Relaxed structures: MgCu4P2

The outermost plane of Mg on both faces of a (001) film of MgCu4P2 was replaced by Ca, Cd or Hg. The film has 35 atoms in its cell. They relaxed, at the in-plane lattice that an earlier step gave it.

A (001) film of MgCu4P2, about 9 Å thick (on the ordered crystal's own axes), relaxed in PBEsol:
35
Lattice="7.0847 0 0 0 7.0847 0 0 0 20.4312" pbc="T T F"
P 1.77 1.77 6.303
P 5.315 5.315 6.303
Mg 0 0 6.669
Cu 3.906 1.363 6.776
Cu 5.721 3.179 6.776
Cu 1.363 3.906 6.776
Cu 3.179 5.721 6.776
P 5.497 1.587 8.342
P 1.587 5.497 8.342
Cu 2.286 0.555 8.395
Cu 0.555 2.286 8.395
Cu 6.53 4.799 8.395
Cu 4.799 6.53 8.395
Mg 3.542 3.542 8.461
Mg 0 0 10.216
Cu 4.108 1.192 10.216
P 1.948 1.948 10.216
Cu 5.893 2.977 10.216
Cu 1.192 4.108 10.216
P 5.137 5.137 10.216
Cu 2.977 5.893 10.216
Cu 2.286 0.555 12.036
Cu 0.555 2.286 12.036
Mg 3.542 3.542 11.97
Cu 6.53 4.799 12.036
Cu 4.799 6.53 12.036
P 5.497 1.587 12.089
P 1.587 5.497 12.089
Cu 3.906 1.363 13.655
Cu 5.721 3.179 13.655
Cu 1.363 3.906 13.655
Cu 3.179 5.721 13.655
Mg 0 0 13.762
P 1.77 1.77 14.129
P 5.315 5.315 14.129

A (001) film of MgCu4P2, about 9 Å thick (on the ordered crystal's own axes), relaxed in r2SCAN:
35
Lattice="7.0847 0 0 0 7.0847 0 0 0 20.4312" pbc="T T F"
P 1.758 1.758 6.248
P 5.326 5.326 6.248
Mg 0 0 6.637
Cu 3.892 1.385 6.745
Cu 5.699 3.192 6.745
Cu 1.385 3.892 6.745
Cu 3.192 5.699 6.745
P 5.49 1.595 8.318
P 1.595 5.49 8.318
Cu 2.284 0.554 8.37
Cu 0.554 2.284 8.37
Cu 6.531 4.801 8.37
Cu 4.801 6.531 8.37
Mg 3.542 3.542 8.474
Mg 0 0 10.216
Cu 4.108 1.192 10.216
P 1.936 1.936 10.216
Cu 5.892 2.977 10.216
Cu 1.192 4.108 10.216
P 5.148 5.148 10.216
Cu 2.977 5.892 10.216
Mg 3.542 3.542 11.957
Cu 2.284 0.554 12.062
P 5.49 1.595 12.113
Cu 0.554 2.284 12.062
Cu 6.531 4.801 12.062
P 1.595 5.49 12.113
Cu 4.801 6.531 12.062
Cu 3.892 1.385 13.686
Cu 5.699 3.192 13.686
Cu 1.385 3.892 13.686
Cu 3.192 5.699 13.686
Mg 0 0 13.795
P 1.758 1.758 14.183
P 5.326 5.326 14.183

A (001) film of MgCu4P2, about 9 Å thick (on the ordered crystal's own axes), with Ca for the outermost Mg, relaxed in PBEsol:
35
Lattice="7.0847 0 0 0 7.0847 0 0 0 20.8263" pbc="T T F"
Ca 0 0 6.564
P 1.935 1.935 6.567
P 5.149 5.149 6.567
Cu 4.011 1.293 6.99
Cu 5.792 3.074 6.99
Cu 1.293 4.011 6.99
Cu 3.074 5.792 6.99
Mg 3.542 3.542 8.52
Cu 2.318 0.598 8.599
P 5.58 1.505 8.579
Cu 0.598 2.318 8.599
Cu 6.487 4.767 8.599
P 1.505 5.58 8.579
Cu 4.767 6.487 8.599
Mg 0 0 10.413
Cu 4.124 1.188 10.413
P 1.999 1.999 10.413
Cu 5.897 2.961 10.413
Cu 1.188 4.124 10.413
P 5.086 5.086 10.413
Cu 2.961 5.897 10.413
Cu 2.318 0.598 12.227
P 5.58 1.505 12.247
Cu 0.598 2.318 12.227
Cu 6.487 4.767 12.227
P 1.505 5.58 12.247
Cu 4.767 6.487 12.227
Mg 3.542 3.542 12.306
Cu 4.011 1.293 13.837
Cu 5.792 3.074 13.837
Cu 1.293 4.011 13.837
Cu 3.074 5.792 13.837
Ca 0 0 14.263
P 1.935 1.935 14.259
P 5.149 5.149 14.259

A (001) film of MgCu4P2, about 9 Å thick (on the ordered crystal's own axes), with Ca for the outermost Mg, relaxed in r2SCAN:
35
Lattice="7.0847 0 0 0 7.0847 0 0 0 20.8263" pbc="T T F"
Ca 0 0 6.496
P 1.944 1.944 6.519
P 5.141 5.141 6.519
Cu 4.01 1.303 6.965
Cu 5.782 3.074 6.965
Cu 1.303 4.01 6.965
Cu 3.074 5.782 6.965
Mg 3.542 3.542 8.509
Cu 2.318 0.601 8.578
P 5.581 1.504 8.561
Cu 0.601 2.318 8.578
Cu 6.483 4.766 8.578
P 1.504 5.581 8.561
Cu 4.766 6.483 8.578
Mg 0 0 10.413
Cu 4.124 1.188 10.413
P 1.993 1.993 10.413
Cu 5.896 2.96 10.413
Cu 1.188 4.124 10.413
P 5.091 5.091 10.413
Cu 2.96 5.896 10.413
Cu 2.318 0.601 12.249
Cu 0.601 2.318 12.249
Cu 6.483 4.766 12.249
Cu 4.766 6.483 12.249
P 5.581 1.504 12.265
Mg 3.542 3.542 12.317
P 1.504 5.581 12.265
Cu 4.01 1.303 13.861
Cu 5.782 3.074 13.861
Cu 1.303 4.01 13.861
Cu 3.074 5.782 13.861
Ca 0 0 14.33
P 1.944 1.944 14.307
P 5.141 5.141 14.307

A (001) film of MgCu4P2, about 9 Å thick (on the ordered crystal's own axes), with Cd for the outermost Mg, relaxed in PBEsol:
35
Lattice="7.0847 0 0 0 7.0847 0 0 0 20.8263" pbc="T T F"
Cd 0 0 6.463
P 1.771 1.771 6.481
P 5.313 5.313 6.481
Cu 3.9 1.347 6.967
Cu 5.738 3.184 6.967
Cu 1.347 3.9 6.967
Cu 3.184 5.738 6.967
P 5.461 1.624 8.549
P 1.624 5.461 8.549
Cu 2.266 0.534 8.576
Cu 0.534 2.266 8.576
Cu 6.551 4.818 8.576
Cu 4.818 6.551 8.576
Mg 3.542 3.542 8.689
Mg 0 0 10.413
Cu 4.077 1.218 10.413
P 1.899 1.899 10.413
Cu 5.867 3.008 10.413
Cu 1.218 4.077 10.413
P 5.185 5.185 10.413
Cu 3.008 5.867 10.413
Mg 3.542 3.542 12.137
Cu 2.266 0.534 12.25
P 5.461 1.624 12.277
Cu 0.534 2.266 12.25
Cu 6.551 4.818 12.25
P 1.624 5.461 12.277
Cu 4.818 6.551 12.25
Cu 3.9 1.347 13.859
Cu 5.738 3.184 13.859
Cu 1.347 3.9 13.859
Cu 3.184 5.738 13.859
P 1.771 1.771 14.345
P 5.313 5.313 14.345
Cd 0 0 14.364

A (001) film of MgCu4P2, about 9 Å thick (on the ordered crystal's own axes), with Cd for the outermost Mg, relaxed in r2SCAN:
35
Lattice="7.0847 0 0 0 7.0847 0 0 0 20.8263" pbc="T T F"
Cd 0 0 6.307
P 1.768 1.768 6.435
P 5.317 5.317 6.435
Cu 3.895 1.355 6.931
Cu 5.729 3.19 6.931
Cu 1.355 3.895 6.931
Cu 3.19 5.729 6.931
Cu 2.261 0.529 8.549
P 5.445 1.639 8.529
Cu 0.529 2.261 8.549
Cu 6.555 4.824 8.549
P 1.639 5.445 8.529
Cu 4.824 6.555 8.549
Mg 3.542 3.542 8.695
Mg 0 0 10.413
Cu 4.07 1.224 10.413
P 1.883 1.883 10.413
Cu 5.861 3.015 10.413
Cu 1.224 4.07 10.413
P 5.202 5.202 10.413
Cu 3.015 5.861 10.413
Mg 3.542 3.542 12.131
Cu 2.261 0.529 12.277
P 5.445 1.639 12.297
Cu 0.529 2.261 12.277
Cu 6.555 4.824 12.277
P 1.639 5.445 12.297
Cu 4.824 6.555 12.277
Cu 3.895 1.355 13.895
Cu 5.729 3.19 13.895
Cu 1.355 3.895 13.895
Cu 3.19 5.729 13.895
P 1.768 1.768 14.391
P 5.317 5.317 14.391
Cd 0 0 14.519

A (001) film of MgCu4P2, about 9 Å thick (on the ordered crystal's own axes), with Hg for the outermost Mg, relaxed in PBEsol:
35
Lattice="7.0847 0 0 0 7.0847 0 0 0 20.8263" pbc="T T F"
Hg 0 0 6.199
P 1.741 1.741 6.506
P 5.344 5.344 6.506
Cu 3.888 1.337 6.949
Cu 5.748 3.196 6.949
Cu 1.337 3.888 6.949
Cu 3.196 5.748 6.949
P 5.435 1.65 8.543
P 1.65 5.435 8.543
Cu 2.26 0.52 8.574
Cu 0.52 2.26 8.574
Cu 6.565 4.825 8.574
Cu 4.825 6.565 8.574
Mg 3.542 3.542 8.705
Mg 0 0 10.413
Cu 4.063 1.23 10.413
P 1.88 1.88 10.413
Cu 5.854 3.021 10.413
Cu 1.23 4.063 10.413
P 5.205 5.205 10.413
Cu 3.021 5.854 10.413
Mg 3.542 3.542 12.121
Cu 2.26 0.52 12.252
P 5.435 1.65 12.283
Cu 0.52 2.26 12.252
Cu 6.565 4.825 12.252
P 1.65 5.435 12.283
Cu 4.825 6.565 12.252
Cu 3.888 1.337 13.877
Cu 5.748 3.196 13.877
Cu 1.337 3.888 13.877
Cu 3.196 5.748 13.877
P 1.741 1.741 14.32
P 5.344 5.344 14.32
Hg 0 0 14.627

A (001) film of MgCu4P2, about 9 Å thick (on the ordered crystal's own axes), with Hg for the outermost Mg, relaxed in r2SCAN:
35
Lattice="7.0847 0 0 0 7.0847 0 0 0 20.8263" pbc="T T F"
Hg 0 0 6.081
P 1.737 1.737 6.447
P 5.347 5.347 6.447
Cu 3.881 1.341 6.909
Cu 5.744 3.204 6.909
Cu 1.341 3.881 6.909
Cu 3.204 5.744 6.909
Cu 2.249 0.513 8.541
P 5.411 1.674 8.523
Cu 0.513 2.249 8.541
Cu 6.572 4.836 8.541
P 1.674 5.411 8.523
Cu 4.836 6.572 8.541
Mg 3.542 3.542 8.703
Mg 0 0 10.413
Cu 4.052 1.238 10.413
P 1.857 1.857 10.413
Cu 5.847 3.032 10.413
Cu 1.238 4.052 10.413
P 5.228 5.228 10.413
Cu 3.032 5.847 10.413
Mg 3.542 3.542 12.123
Cu 2.249 0.513 12.285
P 5.411 1.674 12.303
Cu 0.513 2.249 12.285
Cu 6.572 4.836 12.285
P 1.674 5.411 12.303
Cu 4.836 6.572 12.285
Cu 3.881 1.341 13.918
Cu 5.744 3.204 13.918
Cu 1.341 3.881 13.918
Cu 3.204 5.744 13.918
P 1.737 1.737 14.379
P 5.347 5.347 14.379
Hg 0 0 14.745
